Relaxed point defects in Nd2MgZnSb2O2 (P-4m2)

Each is one defect in a periodic cell, named by the atoms that it adds and removes. Nearby atoms may have rearranged, and its site needn't be the most stable one. Unless it was free, the lattice is the bulk crystal's, which may come from another functional.

O in place of one Zn atom (Mg8Nd16O17Sb16Zn7, charge -4), relaxed in r2SCAN:
64
Lattice="-8.4398 -8.4398 0 8.4398 -8.4398 0 0 -8.4398 9.6248" pbc="T T T"
O -4.223 -12.658 0.007
O 4.217 -12.663 0.007
O 0.002 -12.733 0.09
O -2.083 -10.575 0.071
O 2.092 -10.571 0.064
O 0.001 -8.44 0.142
O -2.083 -6.306 0.071
O 2.093 -6.311 0.065
O 0.002 -4.148 0.09
Nd -0.004 -14.855 1.055
Nd -4.216 -10.529 1.059
Nd 4.209 -10.535 1.071
Nd -4.216 -6.352 1.058
Nd 4.21 -6.346 1.072
Nd -0.003 -2.025 1.056
Nd 0 -10.618 1.168
Nd 0.001 -6.263 1.169
Sb -6.106 -8.439 2.629
Sb 6.084 -8.439 2.633
Sb -2.135 -8.441 3.042
Sb 2.129 -8.441 3.046
Sb -2.033 -12.821 3.14
Sb 2.056 -12.815 3.139
Sb -6.385 -12.504 3.136
Sb 6.402 -12.498 3.139
Zn -4.091 -16.879 4.723
Zn 4.088 -16.879 4.722
Mg -1.47 -18.348 4.809
Mg 1.452 -18.345 4.807
O -0.009 -16.875 4.828
Mg -1.471 -15.403 4.808
Mg 1.454 -15.408 4.806
Mg -6.277 -14.727 4.824
Mg 6.276 -14.727 4.818
Zn -4.207 -12.665 4.773
Zn 4.234 -12.652 4.778
Mg -2.162 -10.593 4.819
Mg 2.162 -10.592 4.827
Zn 0 -8.439 4.77
Zn 0.008 -20.985 4.943
Zn 0.012 -12.77 4.95
Sb -4.042 -14.795 6.5
Sb 4.044 -14.792 6.496
Sb -4.396 -10.526 6.494
Sb 4.399 -10.522 6.503
Sb -0.004 -10.526 6.579
Sb -0.005 -6.351 6.576
Sb -0.001 -19.21 6.992
Sb -0.001 -14.548 6.993
Nd -6.266 -16.88 8.449
Nd 6.265 -16.88 8.438
Nd 2.099 -21.108 8.543
Nd 2.031 -16.88 8.547
Nd 2.099 -12.652 8.545
Nd -2.097 -21.111 8.551
Nd -2.017 -16.88 8.551
Nd -2.096 -12.648 8.551
O -4.144 -16.88 9.515
O 4.149 -16.88 9.519
O -6.306 -14.789 9.547
O 6.308 -14.796 9.549
O 2.134 -10.53 9.548
O -0.006 -8.44 9.482
O -2.132 -10.524 9.551

O in place of one Zn atom (Mg8Nd16O17Sb16Zn7, charge -1, atomic moments summing to 0.5 μB), loosely relaxed in r2SCAN:
64
Lattice="-8.4398 -8.4398 0 8.4398 -8.4398 0 0 -8.4398 9.6248" pbc="T T T"
O -4.173 -12.684 0.022
O -0.001 -12.706 0.036
O 4.176 -12.688 0.024
O -2.094 -10.576 0.038
O 2.099 -10.58 0.043
O -0.002 -8.451 0.1
O -2.141 -6.326 0.051
O 2.148 -6.329 0.056
Nd -0.002 -2.136 1.004
Nd -0.004 -14.832 1.078
Nd -4.215 -10.552 1.086
Nd -0.008 -10.599 1.133
Nd 4.217 -10.558 1.09
Nd -4.244 -6.375 1.1
Nd 4.245 -6.367 1.112
Nd -0.009 -6.295 1.094
Sb -2.172 -16.992 2.781
Sb 2.18 -16.984 2.772
Sb 6.387 -12.647 3.05
Sb -2.095 -8.459 3.001
Sb 2.097 -8.457 3.007
Sb -1.973 -12.744 3.15
Sb -6.377 -12.639 3.067
Sb 1.969 -12.732 3.155
Zn -4.283 -8.49 4.621
Zn 4.292 -8.489 4.622
Mg -1.753 -15.102 4.703
Mg 1.768 -15.099 4.698
Zn -4.183 -12.7 4.681
Zn 4.19 -12.698 4.668
Mg -1.899 -18.83 4.8
Mg 1.892 -18.811 4.805
Mg -6.314 -14.787 4.833
Mg 6.309 -14.787 4.817
Mg -2.096 -10.535 4.843
Zn 0.001 -8.401 4.758
Zn 0.001 -21.053 4.948
Mg 2.092 -10.531 4.851
O 0.011 -15.661 5.248
Zn -0.003 -12.567 5.164
Sb -4.08 -14.859 6.473
Sb 4.077 -14.855 6.463
Sb -4.285 -10.59 6.523
Sb 4.281 -10.6 6.521
Sb -0.009 -6.338 6.606
Sb 0.001 -10.361 6.657
Sb -0.002 -18.966 6.764
Sb -0.002 -14.565 6.98
Nd -2.067 -21.1 8.533
Nd 2.068 -21.096 8.534
Nd -6.301 -16.891 8.504
Nd 6.3 -16.887 8.507
Nd -2.198 -12.678 8.517
Nd 2.2 -12.688 8.521
Nd -2.066 -16.884 8.565
Nd 2.075 -16.887 8.574
O -0.005 -12.698 9.502
O -4.188 -16.901 9.563
O 4.186 -16.898 9.573
O -6.323 -14.785 9.587
O 6.327 -14.788 9.593
O -2.14 -10.578 9.563
O 2.146 -10.587 9.56
O -0.003 -8.465 9.573

O in place of one Zn atom (Mg8Nd16O17Sb16Zn7, charge -3, atomic moments summing to 0.5 μB), relaxed in r2SCAN:
64
Lattice="-8.4398 -8.4398 0 8.4398 -8.4398 0 0 -8.4398 9.6248" pbc="T T T"
O 4.215 -12.662 0.004
O 4.215 -4.217 0.003
O 0 -12.734 0.1
O -2.085 -10.575 0.07
O 2.092 -10.571 0.065
O 0 -8.44 0.138
O -2.085 -6.305 0.069
O 2.093 -6.309 0.065
O 0 -4.145 0.1
Nd -0.005 -14.856 1.054
Nd -4.213 -10.526 1.054
Nd 4.208 -10.534 1.07
Nd -4.212 -6.354 1.054
Nd 4.208 -6.346 1.07
Nd -0.005 -2.024 1.054
Nd -0.001 -10.613 1.159
Nd -0.001 -6.266 1.158
Sb -6.122 -8.438 2.638
Sb 6.109 -8.439 2.638
Sb -2.099 -8.439 3.033
Sb 2.102 -8.441 3.047
Sb -2.043 -12.834 3.137
Sb 2.056 -12.828 3.142
Sb -6.383 -12.488 3.142
Sb 6.397 -12.485 3.138
Zn -4.21 -12.665 4.737
Zn 4.23 -12.652 4.738
Zn -4.331 -8.44 4.656
Zn 4.34 -8.44 4.663
Mg -1.458 -18.343 4.831
Mg 1.458 -18.341 4.84
Mg -1.459 -15.412 4.831
Mg 1.458 -15.413 4.841
Mg -6.294 -14.725 4.83
Mg 6.293 -14.723 4.811
Mg -2.147 -10.596 4.81
Mg 2.145 -10.594 4.832
Zn 0.001 -8.44 4.809
O 0.002 -16.877 4.855
Zn 0.004 -20.974 4.951
Zn 0.004 -12.783 4.953
Sb -4.041 -14.809 6.476
Sb 4.047 -14.809 6.467
Sb -4.392 -10.511 6.469
Sb 4.398 -10.511 6.477
Sb -0.01 -10.537 6.586
Sb -0.009 -6.341 6.585
Sb -0.005 -19.222 7.006
Sb -0.004 -14.536 7.009
Nd 6.268 -16.88 8.447
Nd -6.273 -16.88 8.458
Nd -2.093 -21.116 8.56
Nd 2.092 -21.111 8.554
Nd -2.014 -16.88 8.554
Nd 2.028 -16.88 8.554
Nd -2.093 -12.643 8.56
Nd 2.092 -12.648 8.553
O -4.145 -16.88 9.514
O 4.148 -16.88 9.524
O -0.007 -8.44 9.482
O -6.306 -14.791 9.552
O 6.307 -14.799 9.556
O -2.133 -10.52 9.556
O 2.134 -10.528 9.552

Sb in place of one O atom (Mg8Nd16O15Sb17Zn8, charge -1), loosely relaxed in r2SCAN:
64
Lattice="-8.4398 -8.4398 0 8.4398 -8.4398 0 0 -8.4398 9.6248" pbc="T T T"
O -2.232 -14.654 0.03
O 6.191 -10.651 0.014
O 2.087 -10.539 0.009
O -4.107 -8.438 0.017
O -0.006 -8.439 0.009
O 2.085 -6.337 0.009
O 4.094 -8.437 0.088
Nd -4.229 -10.576 1.094
Nd 4.195 -10.59 1.126
Nd -0.016 -10.522 1.105
Nd -0.016 -6.355 1.105
Nd -4.229 -6.302 1.096
Nd 4.201 -6.286 1.123
Nd -0.031 -14.411 1.309
Nd -0.022 -2.471 1.321
Sb -2.09 -16.882 2.921
Sb 2.13 -16.878 2.941
Sb -6.299 -12.693 3.044
Sb 6.291 -12.713 3.039
Sb -2.145 -12.601 3.039
Sb 2.139 -12.629 3.046
Sb -2.055 -8.439 3.077
Sb 2.058 -8.437 3.092
Zn 0.012 -16.879 4.727
Mg -2.076 -14.8 4.737
Mg 6.362 -10.519 4.741
Zn -4.247 -8.439 4.744
Zn 4.289 -8.439 4.734
Mg 2.095 -18.954 4.764
Mg 2.096 -14.806 4.77
Zn 4.225 -12.673 4.794
Zn -4.213 -12.645 4.79
Zn 0 -12.6 4.844
Zn 0 -4.278 4.844
Mg -6.378 -14.764 4.872
Mg 2.062 -10.554 4.869
Mg -2.059 -10.536 4.885
Zn 0.001 -8.439 4.937
Mg -2.06 -6.343 4.885
Sb -4.155 -14.724 6.548
Sb 4.282 -10.592 6.549
Sb 0 -18.967 6.563
Sb -0.002 -14.793 6.563
Sb 4.176 -14.747 6.583
Sb -4.269 -10.575 6.579
Sb 0.009 -10.566 6.719
Sb 0.007 -6.311 6.721
Nd -5.851 -16.875 8.215
Nd 5.911 -16.893 8.355
Nd -2.139 -21.11 8.515
Nd 2.133 -21.103 8.518
Nd -2.057 -16.878 8.507
Nd 2.069 -16.877 8.538
Nd 2.133 -12.654 8.519
Nd -2.141 -12.646 8.517
Sb 0.068 -8.442 9.514
O 4.215 -21.092 9.62
O -0.008 -21.018 9.597
O -6.197 -19.112 9.617
O -2.093 -18.978 9.613
O -2.094 -14.779 9.613
O -6.197 -14.649 9.613
O -0.011 -12.735 9.6
O 4.216 -12.666 9.617

Sb in place of one Nd atom (Mg8Nd15O16Sb17Zn8, charge -2), loosely relaxed in r2SCAN:
64
Lattice="-8.4398 -8.4398 0 8.4398 -8.4398 0 0 -8.4398 9.6248" pbc="T T T"
O -2.103 -14.66 0.03
O -6.284 -10.609 0.02
O 2.097 -10.554 0.021
O 6.316 -10.58 0.021
O -4.175 -8.485 0.045
O -0.018 -8.459 0.023
O 2.1 -6.307 0.017
O 0.002 -4.234 0.004
O 4.214 -8.412 0.073
Nd -4.22 -10.583 1.107
Nd -0.015 -10.578 1.084
Nd 4.217 -10.556 1.095
Nd -4.212 -6.332 1.09
Nd -0.012 -6.329 1.098
Nd 4.187 -6.288 1.121
Nd 0.014 -2.121 1.093
Sb -0.319 -14.31 1.201
Sb -2.038 -16.857 2.948
Sb 2.133 -12.676 2.935
Sb 2.15 -16.906 3.002
Sb -2.152 -12.702 3.01
Sb 6.347 -12.687 3.02
Sb 2.078 -8.451 3.014
Sb -6.22 -12.689 3.089
Sb -2.063 -8.497 3.051
Zn -0.012 -12.639 4.743
Zn 4.261 -8.434 4.688
Zn 0.034 -16.873 4.764
Mg -2.129 -14.777 4.821
Mg 2.086 -14.763 4.756
Zn -8.4 -12.671 4.796
Zn 4.218 -12.644 4.791
Mg 2.077 -10.593 4.773
Mg -6.277 -10.543 4.849
Mg 6.335 -10.528 4.768
Zn -4.224 -8.46 4.779
Mg -2.109 -6.359 4.822
Mg -6.316 -14.809 4.855
Mg -2.194 -10.606 4.882
Zn 0.005 -8.457 4.872
Zn -4.163 -12.619 5.073
Sb -0.012 -18.981 6.584
Sb -4.216 -14.858 6.641
Sb 0.004 -14.77 6.596
Sb 4.196 -14.761 6.586
Sb -0.021 -10.602 6.591
Sb 4.205 -10.509 6.559
Sb -0.009 -6.318 6.629
Sb -4.265 -10.417 6.763
Nd -2.174 -21.056 8.412
Nd 2.171 -21.143 8.523
Nd -2.116 -16.886 8.536
Nd -2.098 -12.652 8.511
Nd 2.099 -12.652 8.505
Nd 2.119 -16.878 8.575
Nd 6.379 -16.883 8.606
Nd -6.348 -16.846 8.606
O 0.003 -8.71 9.44
O -0.031 -21.121 9.503
O -6.113 -14.755 9.492
O -2.107 -19.025 9.6
O -2.088 -14.776 9.617
O 4.21 -12.668 9.576
O -4.18 -12.644 9.606

Sb in place of one Nd atom (Mg8Nd15O16Sb17Zn8, charge -1, atomic moments summing to 0.5 μB), loosely relaxed in r2SCAN:
64
Lattice="-8.4398 -8.4398 0 8.4398 -8.4398 0 0 -8.4398 9.6248" pbc="T T T"
O -2.088 -14.684 0.04
O -6.292 -10.599 0.016
O 2.096 -10.554 0.014
O -4.181 -8.474 0.036
O -0.006 -8.447 0.004
O 4.219 -8.417 0.045
O 2.104 -6.32 0.004
O 0.005 -4.234 0.002
O -2.123 -2.14 0.018
Nd -4.222 -10.572 1.098
Nd 4.216 -10.553 1.091
Nd -0.011 -10.543 1.09
Nd -4.219 -6.335 1.091
Nd -0.008 -6.33 1.091
Nd 4.178 -6.302 1.108
Nd 0.013 -2.122 1.093
Sb -0.333 -14.38 1.188
Sb -2.062 -16.864 2.964
Sb 2.146 -16.91 3.007
Sb -2.149 -12.688 3.015
Sb 2.132 -12.658 2.975
Sb 6.343 -12.673 3.027
Sb -2.07 -8.476 3.04
Sb 2.082 -8.438 3.021
Sb -6.262 -12.68 3.069
Zn 4.25 -8.438 4.715
Mg -2.098 -18.97 4.785
Zn 0.033 -16.877 4.762
Mg -6.327 -14.797 4.849
Mg -2.113 -14.782 4.813
Mg 2.106 -14.772 4.758
Zn -8.418 -12.668 4.809
Zn 0.007 -12.647 4.764
Zn 4.223 -12.647 4.797
Mg 2.101 -10.57 4.792
Mg -6.291 -10.543 4.839
Zn -4.223 -8.469 4.778
Mg -2.103 -6.351 4.822
Mg -2.148 -10.582 4.851
Zn 0.003 -8.449 4.86
Zn -4.225 -12.646 4.982
Sb 0.004 -18.986 6.6
Sb -4.2 -14.825 6.617
Sb 0.016 -14.773 6.586
Sb 4.207 -14.774 6.591
Sb -0.003 -10.596 6.593
Sb 4.218 -10.523 6.579
Sb -0.004 -6.321 6.636
Sb -4.231 -10.487 6.704
Nd -2.162 -21.052 8.432
Nd 2.156 -21.148 8.54
Nd -2.116 -16.879 8.528
Nd 2.123 -16.885 8.545
Nd -2.102 -12.658 8.523
Nd 2.102 -12.652 8.506
Nd 6.379 -16.9 8.582
Nd -6.36 -16.841 8.607
O -6.145 -14.752 9.518
O -0.007 -8.668 9.481
O -0.044 -21.128 9.586
O -2.103 -19.011 9.599
O -2.092 -14.775 9.619
O 4.217 -12.668 9.58
O -4.19 -12.645 9.621

Sb in place of one Zn atom (Mg8Nd16O16Sb17Zn7, charge +1), relaxed in r2SCAN:
64
Lattice="-8.4398 -8.4398 0 8.4398 -8.4398 0 0 -8.4398 9.6248" pbc="T T T"
O -0.003 -16.878 0.014
O -0.004 -12.663 0.043
O -6.337 -10.53 0.007
O 6.334 -10.528 0.011
O 6.333 -6.35 0.012
O -6.336 -6.35 0.009
O -0.003 -4.215 0.043
Nd -4.198 -10.54 1.045
Nd -4.196 -6.338 1.045
Nd -0.001 -14.774 1.088
Nd -0.001 -10.542 1.106
Nd 4.184 -10.549 1.053
Nd -0.002 -6.337 1.107
Nd 4.184 -6.328 1.055
Nd -0.001 -2.103 1.087
Sb -2.311 -16.881 2.962
Sb 2.359 -16.882 2.951
Sb -6.301 -12.664 2.973
Sb -2.148 -12.657 2.974
Sb 2.146 -12.654 2.974
Sb 6.295 -12.664 2.973
Sb -2.135 -8.438 3.07
Sb 2.15 -8.438 3.065
Sb 0.023 -16.881 4.7
Zn 0.001 -12.638 4.656
Zn 0 -4.242 4.66
Mg -6.327 -14.744 4.826
Mg -2.187 -14.699 4.816
Mg 2.19 -14.698 4.812
Mg 6.319 -14.744 4.828
Zn -4.219 -12.662 4.803
Zn 4.223 -12.657 4.803
Mg -6.252 -10.622 4.814
Mg -2.123 -10.576 4.826
Mg 2.115 -10.574 4.823
Mg 6.254 -10.62 4.816
Zn 0.004 -8.439 4.85
Zn -4.262 -16.879 4.976
Zn 4.275 -16.88 4.983
Sb -0.006 -19.175 6.631
Sb -0.005 -14.588 6.626
Sb -0.004 -10.593 6.598
Sb -0.004 -6.288 6.604
Sb -4.226 -14.728 6.655
Sb 4.225 -14.732 6.662
Sb -4.216 -10.587 6.661
Sb 4.213 -10.59 6.653
Nd -6.339 -16.879 8.511
Nd -2.087 -16.878 8.518
Nd 2.1 -16.879 8.52
Nd 6.338 -16.879 8.521
Nd -2.099 -21.124 8.559
Nd 2.102 -21.124 8.556
Nd -2.1 -12.634 8.559
Nd 2.103 -12.635 8.554
O -2.079 -18.981 9.606
O 2.084 -18.981 9.611
O -4.209 -16.879 9.554
O 0.002 -16.878 9.622
O 4.198 -16.878 9.593
O -2.079 -14.776 9.607
O 2.084 -14.778 9.612
O -4.226 -12.665 9.62
O 4.214 -12.653 9.619

Nd in place of one O atom (Mg8Nd17O15Sb16Zn8, charge +1, atomic moments summing to 0.9 μB), loosely relaxed in r2SCAN:
64
Lattice="-8.4398 -8.4398 0 8.4398 -8.4398 0 0 -8.4398 9.6248" pbc="T T T"
O 0.086 -12.57 0.026
O 0.05 -8.44 0.005
O 0.085 -4.31 0.025
O -4.181 -12.651 0.136
O 4.259 -12.668 0.137
O -6.252 -10.561 0.077
O -2.068 -10.526 0.075
O -4.153 -8.439 0.106
O -2.068 -6.353 0.073
O -6.251 -6.318 0.077
O -1.991 -14.637 0.23
O -1.991 -2.243 0.229
Nd 4.245 -10.553 1.101
Nd 0.077 -10.498 1.124
Nd 0.077 -6.382 1.124
Nd 4.245 -6.326 1.101
Nd -4.148 -10.55 1.185
Nd -4.147 -6.33 1.186
Nd 0.169 -14.5 1.323
Nd 0.169 -2.38 1.324
Sb 1.916 -16.88 2.846
Sb -2.106 -16.882 2.99
Sb -2.024 -12.716 3.028
Sb 6.414 -12.602 3.027
Sb -6.413 -12.779 3.109
Sb 2.025 -12.543 3.11
Sb -2.093 -8.441 3.119
Sb 2.078 -8.44 3.093
Zn -4.433 -8.44 4.417
Zn -4.226 -12.883 4.633
Zn 4.212 -12.435 4.631
Zn 0.031 -16.88 4.832
Mg 2.141 -14.802 4.813
Mg 6.327 -14.586 4.808
Mg -2.111 -10.734 4.809
Mg -6.299 -10.519 4.814
Zn 4.2 -8.441 4.835
Mg -2.079 -18.932 4.855
Mg -2.079 -14.829 4.854
Zn -0.083 -8.441 4.935
Zn -0.008 -21.103 5.008
Zn -0.009 -12.657 5.01
Mg 2.008 -10.47 5.007
Mg 2.008 -6.411 5.006
Sb -4.197 -14.832 6.634
Sb 4.166 -14.219 6.592
Sb -4.27 -11.094 6.592
Sb 4.242 -10.492 6.635
Sb 0.036 -18.949 6.653
Sb 0.04 -14.81 6.654
Nd 5.446 -16.888 6.786
Sb -0.119 -10.439 6.839
Sb -0.123 -6.442 6.834
Nd 2.119 -16.88 8.476
Nd -2.061 -21.072 8.62
Nd 2.189 -21.116 8.588
Nd -6.161 -16.879 8.585
Nd -2.076 -16.88 8.564
Nd -2.062 -12.687 8.617
Nd 2.188 -12.642 8.588
O 4.413 -16.88 9.243
Nd 6.817 -16.88 9.438
O 2.195 -18.943 9.621
O 2.194 -14.816 9.62

Nd in place of one O atom (Mg8Nd17O15Sb16Zn8, charge +3, atomic moments summing to 1 μB), loosely relaxed in r2SCAN:
64
Lattice="-8.4398 -8.4398 0 8.4398 -8.4398 0 0 -8.4398 9.6248" pbc="T T T"
O 0.098 -12.56 0.008
O 0.05 -8.441 0.003
O 0.098 -4.32 0.007
O 2.19 -14.729 0.076
O -4.163 -12.683 0.076
O 4.278 -12.636 0.076
O -6.251 -10.59 0.076
O -2.062 -10.541 0.058
O -4.145 -8.44 0.107
Nd 6.958 -8.439 0.077
O -2.062 -6.34 0.058
O -1.963 -14.641 0.23
O -1.962 -2.237 0.229
Nd 4.263 -10.55 1.1
Nd 0.076 -10.491 1.119
Nd 0.076 -6.39 1.118
Nd 4.262 -6.329 1.101
Nd -4.135 -10.579 1.16
Nd -4.135 -6.301 1.16
Nd 0.23 -14.419 1.341
Nd 0.229 -2.462 1.341
Sb 1.942 -16.88 2.903
Sb -2.148 -16.879 3.104
Sb -6.414 -12.836 3.09
Sb -2.015 -12.694 3.05
Sb 6.424 -12.627 3.05
Sb 2.027 -12.484 3.089
Sb -2.152 -8.44 3.096
Sb 2.121 -8.439 3.078
Zn -4.227 -12.829 4.626
Zn 4.211 -12.491 4.627
Zn -4.428 -8.441 4.552
Mg 1.947 -19.023 4.677
Mg 1.949 -14.737 4.677
Mg 6.318 -14.671 4.783
Mg -2.122 -10.649 4.782
Zn -0.059 -8.44 4.819
Mg -2.099 -18.983 4.89
Zn -4.245 -16.879 4.903
Zn -0.014 -16.88 4.878
Mg -2.098 -14.777 4.893
Zn -0.036 -21.143 5.016
Zn -0.035 -12.617 5.015
Mg 2.03 -10.453 4.995
Mg 2.03 -6.426 4.996
Sb 4.042 -14.497 6.417
Sb -4.399 -10.823 6.415
Sb 0.021 -18.975 6.671
Sb -4.216 -14.756 6.663
Sb 0.024 -14.784 6.672
Sb 4.223 -10.561 6.662
Sb -0.124 -10.412 6.787
Sb -0.123 -6.47 6.788
Nd 5.602 -16.88 7.096
Nd 2.125 -16.88 8.495
Nd -2.042 -21.077 8.604
Nd 2.199 -21.08 8.553
Nd -6.139 -16.88 8.605
Nd -2.08 -16.88 8.557
Nd -2.042 -12.682 8.603
Nd 2.199 -12.679 8.552
O 4.49 -16.879 9.317
O 2.21 -18.935 9.618
O 2.21 -14.825 9.618

Nd in place of one O atom (Mg8Nd17O15Sb16Zn8, charge +5), loosely relaxed in r2SCAN:
64
Lattice="-8.4398 -8.4398 0 8.4398 -8.4398 0 0 -8.4398 9.6248" pbc="T T T"
O 2.187 -6.33 0.04
O -1.629 -14.771 0.288
Nd 0.112 -10.501 0.994
Nd -3.959 -6.33 1.044
Nd 0.111 -2.159 0.997
Nd -4.133 -10.605 1.089
Nd 4.308 -10.493 1.089
Nd 0.061 -6.33 1.092
Nd 4.251 -6.33 1.144
Nd -0.601 -14.773 2.555
Sb 1.98 -16.771 2.783
Sb 1.979 -12.76 2.787
Sb 6.381 -12.631 2.886
Sb -2.056 -8.471 2.888
Sb -6.265 -12.652 3.074
Sb 2.172 -8.445 3.071
Sb -2.488 -16.918 3.329
Sb -2.498 -12.617 3.338
Zn 4.182 -12.779 4.503
Zn -4.257 -8.319 4.501
Mg -2.117 -6.331 4.63
Mg 2.071 -18.843 4.651
Mg 2.071 -10.694 4.654
Zn 0.031 -8.484 4.734
Zn 0.03 -4.177 4.731
Zn -0.111 -16.915 4.786
Mg -6.31 -14.77 4.811
Mg 2.096 -14.77 4.801
Zn -0.115 -12.627 4.79
Mg 6.311 -10.712 4.843
Mg -2.127 -10.387 4.846
Zn -4.443 -16.966 5.178
Mg -2.497 -14.773 5.218
Zn -4.446 -12.574 5.185
Sb 0.007 -18.933 6.523
Sb -0.074 -14.772 6.51
Sb 4.266 -14.769 6.464
Sb 4.18 -10.848 6.519
Sb 0.008 -10.611 6.527
Sb -4.259 -10.251 6.516
Sb -0.08 -6.331 6.489
Sb -4.54 -14.769 7.037
Nd 2.324 -20.546 8.192
Nd -6.112 -17.432 8.189
Nd -2.048 -21.049 8.482
Nd -2.031 -16.915 8.509
Nd 6.391 -16.931 8.48
Nd 2.201 -16.756 8.487
Nd 2.202 -12.784 8.488
Nd -2.033 -12.627 8.51
O 0.214 -20.939 9.312
O 0.215 -8.603 9.309
Nd 0.603 -23.211 9.404
O -4.077 -21.193 9.617
O -2.037 -19.032 9.598
O 2.237 -18.8 9.611
O -4.204 -16.93 9.564
O 0.065 -16.853 9.574
O 4.362 -16.786 9.616
O -2.009 -14.771 9.568
O 0.064 -12.686 9.574
O -4.206 -12.61 9.566
O 2.236 -10.737 9.609
O -2.037 -10.509 9.597

Nd in place of one O atom (Mg8Nd17O15Sb16Zn8, charge -1), loosely relaxed in r2SCAN:
64
Lattice="-8.4398 -8.4398 0 8.4398 -8.4398 0 0 -8.4398 9.6248" pbc="T T T"
O 2.184 -14.653 0.007
O -4.153 -12.687 0.005
O -2.077 -10.531 0.016
O -2.076 -6.35 0.015
O -4.154 -4.195 0.005
O 2.183 -2.228 0.009
O -4.186 -8.44 0.063
O -1.972 -14.683 0.163
O -1.971 -2.205 0.17
Nd 7.044 -8.446 0.504
Nd -4.19 -10.576 1.113
Nd 4.25 -10.56 1.072
Nd 0.045 -10.463 1.1
Nd 0.046 -6.417 1.1
Nd -4.189 -6.305 1.113
Nd 4.25 -6.323 1.071
Nd 0.211 -14.289 1.276
Nd 0.213 -2.6 1.281
Sb 1.43 -16.877 2.505
Sb -6.186 -12.705 3.048
Sb 6.458 -12.686 3.039
Sb -1.98 -12.634 3.037
Sb 2.254 -12.616 3.044
Sb -2.211 -8.443 3.091
Sb 2.04 -8.442 3.109
Sb -2.476 -16.88 3.285
Mg 2.051 -18.701 4.571
Mg 2.048 -15.057 4.567
Zn -0.152 -16.88 4.829
Zn 4.039 -16.877 4.825
Zn -4.143 -12.736 4.768
Zn 4.293 -12.579 4.765
Mg -2.105 -19.041 4.92
Mg -6.428 -14.759 4.938
Mg -2.103 -14.72 4.918
Mg 6.39 -14.722 4.86
Zn -8.336 -12.696 4.933
Zn 0.104 -12.622 4.934
Mg -2.046 -10.598 4.86
Mg 2.006 -10.562 4.938
Zn -0.064 -8.438 4.892
Zn -4.383 -16.879 5.093
Sb 4.11 -14.606 6.508
Sb -4.319 -10.705 6.511
Sb 0.084 -18.988 6.608
Sb 0.086 -14.773 6.607
Sb -4.263 -14.717 6.699
Sb 4.171 -10.599 6.701
Sb -0.038 -6.415 6.849
Sb -0.043 -10.456 6.853
Nd 5.879 -16.877 7.501
Nd 2.151 -16.881 8.446
Nd -2.059 -21.063 8.533
Nd 2.197 -21.042 8.473
Nd -2.119 -16.88 8.528
Nd -2.059 -12.696 8.535
Nd 2.197 -12.717 8.474
Nd -6.294 -16.88 8.64
O 4.404 -16.881 9.44
O 0.077 -12.846 9.548
O 0.077 -20.916 9.551
O 2.184 -18.913 9.616
O 0.021 -16.88 9.591
O 2.185 -14.848 9.613

Nd in place of one O atom (Mg8Nd17O15Sb16Zn8, charge -3), loosely relaxed in r2SCAN:
64
Lattice="-8.4398 -8.4398 0 8.4398 -8.4398 0 0 -8.4398 9.6248" pbc="T T T"
O 2.272 -14.614 0.042
O -6.168 -10.707 0.043
O -2.047 -10.515 0.023
O -2.047 -6.365 0.024
O -2 -14.657 0.209
O -4.101 -8.44 0.16
O -2 -2.224 0.21
Nd 7.168 -8.44 0.315
Nd 4.273 -10.549 1.038
Nd 4.274 -6.331 1.039
Nd -4.153 -10.606 1.141
Nd -4.154 -6.273 1.141
Nd 0.056 -10.455 1.165
Nd 0.056 -6.425 1.165
Nd 0.233 -14.294 1.25
Nd 0.233 -2.587 1.251
Sb 1.401 -16.881 2.475
Sb -2.135 -12.686 2.929
Sb 6.304 -12.635 2.93
Sb -6.125 -12.711 2.964
Sb 2.314 -12.608 2.962
Sb -2.405 -16.879 3.2
Sb -2.132 -8.44 3.32
Sb 1.918 -8.441 3.259
Mg 2.033 -18.731 4.499
Mg 2.032 -15.028 4.497
Zn 0.09 -12.652 4.584
Zn 0.09 -4.227 4.585
Zn 3.977 -16.879 4.744
Zn -4.182 -12.792 4.746
Zn 4.256 -12.529 4.746
Zn -0.115 -16.879 4.868
Mg -2.14 -14.729 4.859
Mg 6.298 -10.591 4.858
Mg -1.755 -10.762 4.965
Zn 4.029 -8.441 4.96
Mg -1.756 -6.117 4.967
Mg 1.745 -10.647 5.076
Mg 1.747 -6.233 5.075
Zn -0.061 -8.44 5.194
Sb 4.129 -14.552 6.425
Sb -4.307 -10.769 6.425
Sb 0.064 -19.094 6.527
Sb 0.067 -14.664 6.528
Sb -4.302 -14.761 6.661
Sb 4.138 -10.562 6.661
Sb -0.062 -10.287 7.302
Sb -0.06 -6.592 7.3
Nd 5.726 -16.88 7.393
Nd 2.098 -16.88 8.419
Nd -2.033 -21.062 8.544
Nd 2.205 -21.037 8.474
Nd -2.117 -16.88 8.537
Nd -2.033 -12.698 8.545
Nd 2.205 -12.723 8.476
Nd -6.214 -16.88 8.688
O 4.385 -16.88 9.375
O -4.141 -21.139 9.586
O 0.091 -20.867 9.595
O 2.166 -18.879 9.604
O 0.02 -16.879 9.6
O 2.167 -14.881 9.605
O 0.091 -12.893 9.595
O -4.142 -12.621 9.585
